Relaxed structures: Cu(001) on ZrO2(001) (tetragonal zirconia structure)

The metal film is strained to fit the substrate, and the learned potential PET-MAD placed it. DFT then relaxed the substrate's upper half and the film's two nearest planes, with the rest of the film rigid.

The substrate's slab alone (40 O and 20 Zr atoms), relaxed in r2SCAN+rVV10:
60
Lattice="3.5935 7.187 0 -7.187 3.5935 0 0 0 28.0453" pbc="T T F"
O -5.426 3.592 5.5
O -1.832 3.592 5.5
O 1.761 3.592 5.5
O -1.832 7.185 5.5
O 1.761 7.185 5.5
Zr -3.631 3.592 6.444
Zr -0.037 3.592 6.444
Zr -3.631 7.185 6.444
Zr -0.037 7.185 6.444
Zr 3.556 7.185 6.444
O -0.031 1.795 7.387
O -3.624 5.389 7.387
O -0.031 5.389 7.387
O -3.624 8.982 7.387
O -0.031 8.982 7.387
O -5.412 3.592 8.101
O -1.819 3.592 8.101
O 1.775 3.592 8.101
O -1.819 7.186 8.101
O 1.775 7.186 8.101
Zr -1.796 1.796 9.085
Zr -5.389 5.389 9.085
Zr -1.796 5.389 9.085
Zr 1.798 5.389 9.085
Zr -1.796 8.983 9.085
O -3.594 1.797 10.118
O 0 1.797 10.118
O -3.594 5.39 10.118
O 0 5.39 10.118
O -3.594 8.984 10.118
O -5.391 3.593 10.73
O -1.798 3.593 10.73
O 1.795 3.593 10.73
O -1.798 7.187 10.73
O 1.795 7.187 10.73
Zr -3.595 3.588 11.728
Zr -0.001 3.588 11.728
Zr -3.595 7.181 11.728
Zr -0.001 7.181 11.728
Zr -3.595 10.775 11.728
O -0.005 1.791 12.699
O -3.599 5.385 12.699
O -0.005 5.385 12.699
O -3.599 8.978 12.699
O -0.005 8.978 12.699
O -5.401 3.587 13.439
O -1.808 3.587 13.439
O 1.786 3.587 13.439
O -1.808 7.181 13.439
O 1.786 7.181 13.439
Zr -1.816 1.79 14.374
Zr -5.41 5.384 14.374
Zr -1.816 5.384 14.374
Zr 1.777 5.384 14.374
Zr -1.816 8.977 14.374
O -0.018 1.79 15.314
O -3.611 5.384 15.314
O -0.018 5.384 15.314
O -3.611 8.977 15.314
O -0.018 8.977 15.314

The strained film alone (40 Cu atoms), relaxed in r2SCAN+rVV10:
40
Lattice="3.5935 7.187 0 -7.187 3.5935 0 0 0 28.0453" pbc="T T F"
Cu -1.048 1.789 17.574
Cu -3.563 2.148 17.574
Cu 1.827 3.945 17.574
Cu -0.689 4.304 17.574
Cu -3.204 4.664 17.574
Cu -5.72 5.023 17.574
Cu 2.186 6.46 17.574
Cu -0.329 6.82 17.574
Cu -2.845 7.179 17.574
Cu -2.485 9.695 17.574
Cu 0.029 0.352 19.29
Cu 0.388 2.868 19.29
Cu -2.127 3.227 19.29
Cu -4.643 3.586 19.29
Cu 0.748 5.383 19.29
Cu -1.768 5.742 19.29
Cu -4.283 6.102 19.29
Cu 1.107 7.898 19.29
Cu -1.408 8.258 19.29
Cu -3.924 8.617 19.29
Cu -1.05 1.791 21.09
Cu -3.565 2.151 21.09
Cu 1.825 3.947 21.09
Cu -0.69 4.307 21.09
Cu -3.206 4.666 21.09
Cu -5.721 5.025 21.09
Cu 2.184 6.463 21.09
Cu -0.331 6.822 21.09
Cu -2.846 7.182 21.09
Cu -2.487 9.697 21.09
Cu 0.029 0.354 22.87
Cu 0.388 2.869 22.87
Cu -2.128 3.229 22.87
Cu -4.643 3.588 22.87
Cu 0.747 5.385 22.87
Cu -1.768 5.744 22.87
Cu -4.284 6.104 22.87
Cu 1.107 7.9 22.87
Cu -1.409 8.259 22.87
Cu -3.924 8.619 22.87
